Relaxed structures: Fm-3m PtIn2(111) on Fm-3m Cu(111)

4 cells of PtIn2(111) on 13 of Cu(111), with [01-1] along [3-41]; the film is strained by +0.8% and +0.8% in the plane and −0.8% along its normal. The learned potential PET-MAD placed the film on the substrate, for up to three pairs of terminations. DFT then relaxed up to 6 Å on each side of the interface, with the rest of the substrate held and the rest of the film rigid, and the same atoms of each slab alone.

The interface (78 Cu, 32 In and 16 Pt atoms), relaxed in r2SCAN+rVV10:
126
Lattice="-2.5239 8.7432 0 -6.3098 -6.5574 0 0 0 38.4" pbc="T T F"
Cu -6.309 -3.648 6.864
Cu -3.785 -3.648 6.864
Cu -7.571 -1.462 6.864
Cu -5.047 -1.462 6.864
Cu -2.523 -1.462 6.864
Cu -6.309 0.724 6.864
Cu -3.785 0.724 6.864
Cu -1.261 0.724 6.864
Cu -7.571 2.909 6.864
Cu -5.047 2.909 6.864
Cu -2.523 2.909 6.864
Cu -3.785 5.095 6.864
Cu -2.523 7.281 6.864
Cu -6.31 -5.106 8.892
Cu -5.048 -2.92 8.892
Cu -6.31 -0.734 8.892
Cu -3.786 -0.734 8.892
Cu -1.262 -0.734 8.892
Cu -7.572 1.452 8.892
Cu -5.048 1.452 8.892
Cu -2.524 1.452 8.892
Cu -6.31 3.638 8.892
Cu -3.786 3.638 8.892
Cu -1.262 3.638 8.892
Cu -5.048 5.823 8.892
Cu -2.524 5.823 8.892
Cu -5.043 -4.369 10.924
Cu -6.305 -2.184 10.924
Cu -3.781 -2.184 10.924
Cu -7.567 0.002 10.924
Cu -5.043 0.002 10.924
Cu -2.519 0.002 10.924
Cu -8.829 2.188 10.924
Cu -6.305 2.188 10.924
Cu -3.781 2.188 10.924
Cu -1.257 2.188 10.924
Cu -5.043 4.374 10.924
Cu -2.519 4.374 10.924
Cu -3.781 6.559 10.924
Cu -6.314 -3.631 12.984
Cu -3.791 -3.627 12.986
Cu -7.573 -1.442 12.985
Cu -5.052 -1.442 12.96
Cu -2.529 -1.448 12.986
Cu -6.312 0.744 12.986
Cu -3.788 0.737 12.985
Cu -1.268 0.738 12.967
Cu -7.577 2.929 12.969
Cu -5.039 2.918 12.97
Cu -2.526 2.942 12.972
Cu -3.803 5.11 12.976
Cu -2.523 7.299 12.968
Cu -6.345 -5.093 15.014
Cu -5.056 -2.856 15.025
Cu -6.295 -0.714 15.028
Cu -3.816 -0.724 15.032
Cu -1.247 -0.719 15.02
Cu -7.58 1.51 15.018
Cu -5.045 1.466 15.046
Cu -2.521 1.524 14.987
Cu -6.279 3.637 14.986
Cu -1.251 3.677 15.046
Cu -2.563 5.842 14.993
Cu -3.793 3.668 15.052
Cu -5.071 5.857 15.053
Cu -5.001 -4.372 16.875
Cu -7.619 0.01 16.908
Cu -2.53 0.098 16.897
Cu -6.309 2.203 17.106
Cu -3.785 2.198 17.089
Cu -1.238 2.239 17.122
Cu -5.072 4.416 17.107
Cu -2.486 4.424 17.072
Cu -3.806 6.592 17.111
Cu -6.316 -6.523 17.223
Cu -3.783 -2.162 17.198
Cu -6.308 -2.134 17.186
Cu -5.028 0.039 17.171
In -5.645 -3.977 19.224
In -2.369 -0.721 19.225
In -6.839 0.465 19.225
In -3.701 3.681 19.24
Pt -4.29 1.099 19.742
Pt -5.622 5.482 19.745
Pt -7.496 -2.117 19.758
Pt -8.732 2.224 19.968
In -4.958 -1.431 20.764
In -1.822 1.851 20.807
In -6.197 2.948 20.807
In -3.066 6.199 20.81
In -7.472 -2.136 22.564
In -4.323 1.133 22.554
In -5.589 5.517 22.558
In -8.736 2.234 22.677
Pt -4.955 -1.42 23.509
Pt -1.811 1.868 23.529
Pt -6.201 2.952 23.532
Pt -3.069 6.214 23.532
In -5.59 -3.986 24.418
In -2.435 -0.707 24.418
In -6.852 0.386 24.418
In -3.697 3.664 24.418
In -4.959 -1.435 26.276
In -1.804 1.843 26.276
In -6.221 2.936 26.276
In -3.066 6.215 26.276
Pt -5.59 -3.985 27.175
Pt -2.435 -0.707 27.175
Pt -6.852 0.386 27.175
Pt -3.697 3.665 27.175
In -7.483 -2.161 28.066
In -4.328 1.118 28.066
In -8.745 2.211 28.066
In -5.59 5.489 28.066
In -5.586 -3.979 29.927
In -2.431 -0.7 29.927
In -6.848 0.393 29.927
In -3.693 3.671 29.927
Pt -7.478 -2.157 30.821
Pt -4.323 1.121 30.821
Pt -8.74 2.214 30.821
Pt -5.585 5.493 30.821
In -4.955 -1.429 31.63
In -1.8 1.85 31.63
In -6.217 2.943 31.63
In -3.062 6.221 31.63

The strained slab of Fm-3m PtIn2(111) alone (32 In and 16 Pt atoms), relaxed in r2SCAN+rVV10:
48
Lattice="-2.5239 8.7432 0 -6.3098 -6.5574 0 0 0 25.6" pbc="T T F"
In -5.582 -4.005 6.498
In -2.428 -0.727 6.498
In -6.844 0.366 6.498
In -3.689 3.645 6.498
Pt -7.483 -2.213 7.337
Pt -4.328 1.065 7.337
Pt -8.745 2.158 7.337
Pt -5.59 5.437 7.337
In -4.96 -1.491 8.201
In -1.806 1.787 8.201
In -6.222 2.88 8.201
In -3.067 6.159 8.201
In -7.465 -2.14 10.065
In -4.311 1.139 10.065
In -8.727 2.232 10.065
In -5.573 5.51 10.065
Pt -4.944 -1.42 10.96
Pt -1.789 1.858 10.96
Pt -6.206 2.951 10.96
Pt -3.051 6.23 10.96
In -5.578 -3.983 11.863
In -2.423 -0.705 11.863
In -6.84 0.388 11.863
In -3.685 3.667 11.863
In -4.947 -1.433 13.721
In -1.792 1.846 13.721
In -6.209 2.939 13.721
In -3.054 6.218 13.721
Pt -5.578 -3.983 14.621
Pt -2.423 -0.704 14.621
Pt -6.84 0.389 14.621
Pt -3.685 3.668 14.621
In -7.471 -2.158 15.512
In -4.316 1.121 15.512
In -8.733 2.213 15.512
In -5.578 5.492 15.512
In -5.574 -3.976 17.373
In -2.419 -0.697 17.373
In -6.836 0.395 17.373
In -3.681 3.674 17.373
Pt -7.466 -2.155 18.266
Pt -4.311 1.124 18.266
Pt -8.728 2.217 18.266
Pt -5.573 5.496 18.266
In -4.943 -1.426 19.076
In -1.788 1.853 19.076
In -6.205 2.945 19.076
In -3.05 6.224 19.076
